Relaxed structures: CsZn4N2As

In CsZn4N2As, every Zn atom was replaced by Mg or Cd. Each began in the structure of CsZn4N2As, and the atoms and the lattice relaxed within its symmetry.

CsZn4N2As (P4/mmm), relaxed in r2SCAN (VASP):
{"group": "P4/mmm", "cell": {"a": 3.787, "c": 9.776}, "sites": [["As", "1b", 0, 0, 0.5], ["Cs", "1a", 0, 0, 0], ["N", "2h", 0.5, 0.5, 0.2332], ["Zn", "4i", 0, 0.5, 0.3221]]}

CsZn4N2As (P4/mmm), relaxed in WC (GPAW):
{"group": "P4/mmm", "cell": {"a": 3.759, "c": 9.663}, "sites": [["As", "1b", 0, 0, 0.5], ["Cs", "1a", 0, 0, 0], ["N", "2h", 0.5, 0.5, 0.2287], ["Zn", "4i", 0, 0.5, 0.3197]]}

CsZn4N2As (P4/mmm), relaxed in optPBE-vdW (VASP):
{"group": "P4/mmm", "cell": {"a": 3.844, "c": 9.912}, "sites": [["As", "1b", 0, 0, 0.5], ["Cs", "1a", 0, 0, 0], ["N", "2h", 0.5, 0.5, 0.2291], ["Zn", "4i", 0, 0.5, 0.3205]]}

CsMg4N2As (P4/mmm), relaxed in PBEsol (VASP):
{"group": "P4/mmm", "cell": {"a": 4.013, "c": 9.884}, "sites": [["As", "1b", 0, 0, 0.5], ["Cs", "1a", 0, 0, 0], ["Mg", "4i", 0, 0.5, 0.3251], ["N", "2h", 0.5, 0.5, 0.2549]]}

CsCd4N2As (P4/mmm), unstable to distortion according to a learned potential, relaxed in PBEsol (VASP):
{"group": "P4/mmm", "cell": {"a": 4.166, "c": 10.132}, "sites": [["As", "1b", 0, 0, 0.5], ["Cd", "4i", 0, 0.5, 0.3154], ["Cs", "1a", 0, 0, 0], ["N", "2h", 0.5, 0.5, 0.2144]]}

CsCd4N2As (P4/mmm), unstable to distortion according to a learned potential, relaxed in WC (GPAW):
{"group": "P4/mmm", "cell": {"a": 4.153, "c": 10.108}, "sites": [["As", "1b", 0, 0, 0.5], ["Cd", "4i", 0, 0.5, 0.3151], ["Cs", "1a", 0, 0, 0], ["N", "2h", 0.5, 0.5, 0.2147]]}

CsCd4N2As (P4/mmm), unstable to distortion according to a learned potential, relaxed in optPBE-vdW (VASP):
{"group": "P4/mmm", "cell": {"a": 4.255, "c": 10.359}, "sites": [["As", "1b", 0, 0, 0.5], ["Cd", "4i", 0, 0.5, 0.3153], ["Cs", "1a", 0, 0, 0], ["N", "2h", 0.5, 0.5, 0.2134]]}

CsCd4N2As (P4/mmm), held on the lattice of CsZn4N2As, relaxed in r2SCAN (VASP):
{"group": "P4/mmm", "cell": {"a": 3.788, "c": 9.775}, "sites": [["As", "1b", 0, 0, 0.5], ["Cd", "4i", 0, 0.5, 0.3036], ["Cs", "1a", 0, 0, 0], ["N", "2h", 0.5, 0.5, 0.1803]]}

CsCd4N2As (P4/mmm), held on the lattice of CsZn4N2As, relaxed in PBEsol (VASP):
{"group": "P4/mmm", "cell": {"a": 3.764, "c": 9.669}, "sites": [["As", "1b", 0, 0, 0.5], ["Cd", "4i", 0, 0.5, 0.3006], ["Cs", "1a", 0, 0, 0], ["N", "2h", 0.5, 0.5, 0.1755]]}
